Crystal record: KCaScF6 (P-6)

This crystal was modelled from NaCaLuF6 (P3; itself a constructed crystal) by replacing Lu by Sc, then replacing Na by K.

Our DFT code relaxed the cell in PBEsol, with our DFT code's soft PAW datasets, plane waves to 420 eV, Gaussian smearing of 0.02 eV. A copy was also relaxed with the hybrid HSE06 (our DFT code), the machine-learned potential PET-MAD-S 1.6 and r2SCAN (our DFT code).

Computing times, on virtual CPUs of a shared AMD EPYC server
Method | k-points | One run
PBEsol (our DFT code) | 6×6×8 | 19 s on 1 CPU
r2SCAN (our DFT code) | 6×6×8 | 23 s on 1 CPU
MVS (VASP) | 6×6×8 | not given
DD-RSH-CAM (our DFT code) | 3×3×5 | 52 s on 1 CPU
HSE06 (our DFT code) | 3×3×5 | 47 s on 1 CPU
PET-MAD-S 1.6 | n/a | under 1 s on 1 CPU
One run is the wall time to compute the 9-atom cell from scratch, at fixed geometry with those k-points, plus any analysis of its bands, orbitals and charges, which differs between methods. One run of DD-RSH-CAM (our DFT code) leaves out the run for its permittivity. Semilocal runs correct the energies, forces and stresses of HSE06 (our DFT code) for a coarse k-mesh, and a single run's time leaves them out.

An atom moved by 0.8 Å as the cell relaxed, so its bonds may not be those that it was built with. The HSE06 k-mesh is coarse, which can put its gap about 0.05 eV off.

Hexagonal, P-6 (No. 174), with a = 6.127 Å, c = 3.349 Å
F 3k (0.0575, 0.6251, 1/2), 3j (0.4022, 0.1266, 0)
K 1b (0, 0, 1/2)
Ca 1c (1/3, 2/3, 0)
Sc 1f (2/3, 1/3, 1/2)

Property | PBEsol | HSE06 | PET-MAD-S 1.6 | r2SCAN
Band gap (eV) | 6.16 | 8.50 | n/a | 6.76
Formation energy (eV/atom) | −3.655 | −3.784 | −3.973 | −3.945
Volume per atom (Å³) | 12.10 | 12.40 | 12.16 | 12.19
Mean static permittivity | 13.5 | n/a | n/a | 11.9
Bulk modulus (GPa) | 86 | 84 | 92 | 91
Mean electronic permittivity | 2.62 | n/a | n/a | 2.46
Shear modulus (GPa) | 38 | 37 | 42 | 41
Debye temperature from elasticity (K) | 467 | 463 | 495 | 486
Highest TO phonon at Γ (cm⁻¹) | 432 | 436 | 444 | 442

In PBEsol the gap is indirect; the valence edge is mainly F p; the conduction edge is mainly Sc d. The hybrid DD-RSH-CAM in our DFT code disagrees on the band gap, giving 12.92 eV.

At 0 K, PBEsol finds no imaginary vibration at the zone centre.